Relaxed point defects in YNi5Si2 (Immm)

Each is one defect in a periodic cell, named by the atoms that it adds and removes. Nearby atoms may have rearranged, and its site needn't be the most stable one. Unless it was free, the lattice is the bulk crystal's, which may come from another functional.

One interstitial He atom (HeNi10Si4Y2), relaxed in r2SCAN with the lattice free:
17
Lattice="3.619 0.0012 8.9731 -5.4287 -3.3445 -13.4601 7.2423 0.0012 -0.0019" pbc="T T T"
Ni 0.068 -3.303 -8.975
Ni -1.69 -2.116 -7.567
Ni 1.824 -2.124 -7.56
Y -1.745 -2.902 -4.487
Ni 0.103 -1.237 -3.093
Ni 3.644 -1.227 -3.135
Ni 1.931 -2.123 -1.417
Ni 5.444 -2.114 -1.41
He 0.07 -1.529 -0.003
Y 3.688 -0.008 -0.003
Si 1.871 -0.008 2.271
Si 5.503 -0.003 2.25
Ni 3.728 -1.225 3.133
Ni 7.271 -1.235 3.085
Ni 1.87 -0.223 4.485
Si 5.489 -0.001 6.72
Si 9.123 -0.007 6.698

One interstitial C atom (CNi40Si16Y8), relaxed in r2SCAN with the lattice free:
65
Lattice="-7.1827 6.5265 0 -7.1827 -6.5265 0 0 -6.5265 9.0411" pbc="T T T"
Ni -8.989 -4.491 1.347
Ni -12.567 -2.043 1.33
Ni -8.989 -2.034 1.347
Ni -1.781 -2.034 1.347
Ni -8.963 2.035 1.347
Ni -5.385 2.044 1.33
Ni -5.385 -4.483 1.43
Ni -5.385 -2.042 1.43
Si -10.775 -3.263 2.21
Si -7.177 3.264 2.21
Si -5.385 -6.563 2.316
Si -8.976 -6.526 2.306
Si -7.235 -3.263 2.256
Si -3.535 -3.263 2.256
Si -8.976 0 2.306
Si -5.385 0.038 2.316
Ni -7.184 -7.754 3.173
Ni -10.768 -5.298 3.173
Ni -7.179 -5.312 3.177
Ni -3.59 -5.312 3.177
Ni -10.768 -1.228 3.173
Ni -7.179 -1.214 3.177
Ni -3.59 -1.214 3.177
Ni -7.184 1.229 3.173
Ni -8.976 -6.526 4.515
Ni -5.385 -6.526 4.515
Y -12.567 -3.263 4.516
Y -8.976 -3.263 4.515
Y -5.385 -3.263 4.515
Y -1.793 -3.263 4.515
Ni -8.976 0 4.515
Ni -5.385 0 4.515
Ni -7.179 -7.74 5.854
Ni -10.773 -5.312 5.854
Ni -7.184 -5.298 5.858
Ni -3.585 -5.298 5.858
Ni -10.773 -1.214 5.854
Ni -7.184 -1.228 5.858
Ni -3.585 -1.228 5.858
Ni -7.179 1.215 5.854
Si -8.976 -6.526 6.725
Si -5.385 -6.489 6.715
Si -8.976 0 6.725
Si -5.385 -0.037 6.715
Si -7.235 -9.789 6.775
Si -10.718 -3.263 6.775
Si -7.177 -3.263 6.821
Si -3.593 -3.263 6.821
Ni -5.385 -8.569 7.6
Ni -12.567 -4.483 7.6
Ni -8.989 -8.561 7.684
Ni -8.963 -4.491 7.684
Ni -5.385 -4.482 7.701
Ni -1.806 -4.491 7.684
Ni -8.963 -2.034 7.684
Ni -5.385 -2.043 7.701
Ni -10.768 -9.789 9.036
Ni -7.237 -9.789 9.036
C -5.385 -9.789 9.036
Y -10.763 -6.564 9.036
Y -7.189 -6.488 9.036
Y -3.58 -6.488 9.036
Ni -10.715 -3.263 9.036
Ni -7.185 -3.263 9.036
Y -7.189 -0.037 9.036

One interstitial H atom (HNi40Si16Y8), relaxed in r2SCAN with the lattice free:
65
Lattice="-7.148 6.5172 0 -7.148 -6.5172 0 0 -6.5172 9.0245" pbc="T T T"
Ni -10.725 -3.222 0.005
Ni -7.142 -3.222 0.005
Y -3.587 -0.061 0.005
Y -10.721 -0.018 0.005
Y -7.145 -0.018 0.005
H -1.785 1.282 0.005
Ni -10.725 3.245 0.005
Ni -7.141 3.245 0.005
Y -7.131 6.456 0.005
Ni -5.365 -4.492 1.343
Ni -1.785 -2.049 1.343
Ni -8.933 2.024 1.345
Ni -5.354 2.025 1.343
Ni -8.933 -4.493 1.413
Ni -12.509 -2.046 1.356
Ni -8.933 -2.041 1.357
Ni -5.357 -2.046 1.356
Si -10.728 -3.265 2.22
Si -7.139 -3.265 2.22
Si -3.572 -3.273 2.215
Si -7.146 3.244 2.215
Si -8.933 -6.556 2.337
Si -5.359 -6.524 2.308
Si -8.933 -0.008 2.303
Si -5.359 -0.006 2.308
Ni -7.138 -7.757 3.178
Ni -10.72 -5.307 3.178
Ni -7.146 -5.307 3.178
Ni -3.571 -5.304 3.174
Ni -10.722 -1.232 3.179
Ni -7.144 -1.232 3.179
Ni -3.581 -1.24 3.178
Ni -7.147 1.213 3.174
Ni -8.933 -6.53 4.529
Ni -5.359 -6.522 4.518
Y -12.507 -3.276 4.518
Y -8.933 -3.269 4.514
Y -5.359 -3.276 4.518
Y -1.785 -3.269 4.521
Ni -8.933 -0.012 4.506
Ni -5.359 -0.005 4.518
Ni -7.144 -7.749 5.857
Ni -10.719 -5.304 5.861
Ni -7.147 -5.304 5.861
Ni -3.572 -5.307 5.857
Ni -10.729 -1.24 5.857
Ni -7.138 -1.24 5.857
Ni -3.574 -1.232 5.857
Ni -7.146 1.211 5.857
Si -8.933 -6.525 6.732
Si -5.359 -6.524 6.727
Si -8.933 -0.039 6.698
Si -5.359 -0.006 6.727
Si -7.139 -9.782 6.815
Si -10.72 -3.273 6.82
Si -7.146 -3.273 6.82
Si -3.58 -3.265 6.815
Ni -1.785 -4.493 7.622
Ni -8.933 -8.558 7.678
Ni -5.357 -8.563 7.679
Ni -12.513 -4.492 7.692
Ni -8.933 -4.493 7.691
Ni -5.354 -4.492 7.692
Ni -8.933 -2.049 7.692
Ni -5.361 -2.046 7.679

One interstitial O atom (Ni40OSi16Y8), relaxed in r2SCAN with the lattice free:
65
Lattice="-7.1578 6.5065 0 -7.1578 -6.5065 0 0 -6.5065 9.1125" pbc="T T T"
Ni -7.146 3.264 0.014
Ni -8.946 -4.48 1.286
Ni -5.345 -4.48 1.286
Ni -8.946 -2.006 1.286
Ni -5.345 -2.006 1.286
Ni -12.5 -2.023 1.363
Ni -1.791 -2.023 1.363
Ni -8.949 2.044 1.363
Ni -5.342 2.044 1.363
Si -7.146 -3.243 1.977
Si -10.693 -3.243 2.225
Si -3.598 -3.243 2.225
Si -7.146 3.264 2.215
Si -8.953 -6.497 2.32
Si -5.338 -6.497 2.32
Si -8.953 0.011 2.32
Si -5.338 0.011 2.32
Ni -7.146 -5.318 3.11
Ni -7.146 -1.168 3.11
Ni -7.146 -7.722 3.189
Ni -10.711 -5.267 3.206
Ni -3.58 -5.267 3.206
Ni -10.711 -1.219 3.206
Ni -3.58 -1.219 3.206
Ni -7.146 1.237 3.189
O -7.146 -3.243 3.648
Ni -8.928 -6.483 4.55
Ni -5.363 -6.483 4.55
Y -12.518 -3.243 4.527
Y -1.773 -3.243 4.527
Ni -8.928 -0.002 4.55
Ni -5.363 -0.002 4.55
Y -9.029 -3.243 4.68
Y -5.262 -3.243 4.68
Ni -7.146 -7.711 5.877
Ni -10.743 -5.276 5.913
Ni -3.548 -5.276 5.913
Ni -10.743 -1.21 5.913
Ni -3.548 -1.21 5.913
Ni -7.146 1.225 5.877
Ni -7.146 -5.29 6.001
Ni -7.146 -1.196 6.001
Si -7.146 -9.749 6.802
Si -8.942 -6.488 6.774
Si -5.349 -6.488 6.774
Si -8.942 0.002 6.774
Si -5.349 0.002 6.774
Si -10.777 -3.243 6.909
Si -7.146 -3.243 6.933
Si -3.514 -3.243 6.909
Ni -8.914 -8.518 7.729
Ni -5.377 -8.518 7.729
Ni -12.535 -4.474 7.729
Ni -1.756 -4.474 7.729
Ni -8.955 -4.461 7.754
Ni -5.336 -4.461 7.754
Ni -8.955 -2.024 7.754
Ni -5.336 -2.024 7.754
Ni -7.146 -9.749 8.983
Ni -10.732 -9.749 9.111
Y -10.724 -6.496 9.091
Y -7.146 -6.461 9.102
Y -3.567 -6.496 9.091
Ni -10.717 -3.243 9.111
Y -7.146 -0.024 9.102

One interstitial B atom (BNi40Si16Y8), relaxed in r2SCAN with the lattice free:
65
Lattice="-7.178 6.5315 0 -7.178 -6.5315 0 0 -6.5315 9.0546" pbc="T T T"
Ni -12.559 -2.046 1.326
Ni -5.381 2.047 1.326
Ni -8.988 -4.496 1.359
Ni -8.988 -2.034 1.359
Ni -1.774 -2.034 1.359
Ni -8.952 2.035 1.359
Ni -5.381 -4.502 1.489
Ni -5.381 -2.028 1.489
Si -10.772 -3.265 2.213
Si -7.214 -3.265 2.246
Si -3.548 -3.265 2.246
Si -7.169 3.266 2.213
Si -8.97 -6.531 2.312
Si -12.559 -0.05 2.325
Si -8.97 0 2.312
Si -5.381 0.051 2.325
Ni -7.181 -7.762 3.18
Ni -10.759 -5.3 3.18
Ni -7.18 -5.316 3.187
Ni -3.582 -5.316 3.187
Ni -10.759 -1.231 3.18
Ni -7.18 -1.215 3.187
Ni -3.582 -1.215 3.187
Ni -7.181 1.232 3.18
Ni -8.97 -6.531 4.522
Ni -5.381 -6.531 4.522
Y -12.559 -3.265 4.522
Y -8.97 -3.265 4.522
Y -5.381 -3.265 4.522
Y -1.792 -3.265 4.522
Ni -8.97 0 4.522
Ni -5.381 0 4.522
Ni -7.18 -7.746 5.857
Ni -10.76 -5.316 5.857
Ni -7.181 -5.3 5.865
Ni -3.581 -5.3 5.865
Ni -10.76 -1.215 5.857
Ni -7.181 -1.231 5.865
Ni -3.581 -1.231 5.865
Ni -7.18 1.216 5.857
Si -8.97 -6.531 6.733
Si -5.381 -6.481 6.719
Si -8.97 0 6.733
Si -5.381 -0.05 6.719
Si -7.214 -9.797 6.798
Si -10.726 -3.265 6.798
Si -7.169 -3.265 6.832
Si -3.594 -3.265 6.832
Ni -5.381 -8.56 7.555
Ni -12.559 -4.502 7.555
Ni -8.988 -8.566 7.685
Ni -8.952 -4.496 7.685
Ni -5.381 -4.485 7.719
Ni -1.81 -4.496 7.685
Ni -8.952 -2.034 7.685
Ni -5.381 -2.046 7.719
Ni -10.754 -9.797 9.049
Ni -7.289 -9.797 9.049
B -5.381 -9.797 9.049
Y -10.762 -6.542 9.049
Y -7.179 -6.52 9.049
Y -3.584 -6.52 9.049
Ni -10.651 -3.265 9.049
Ni -7.186 -3.265 9.049
Y -7.179 -0.01 9.049
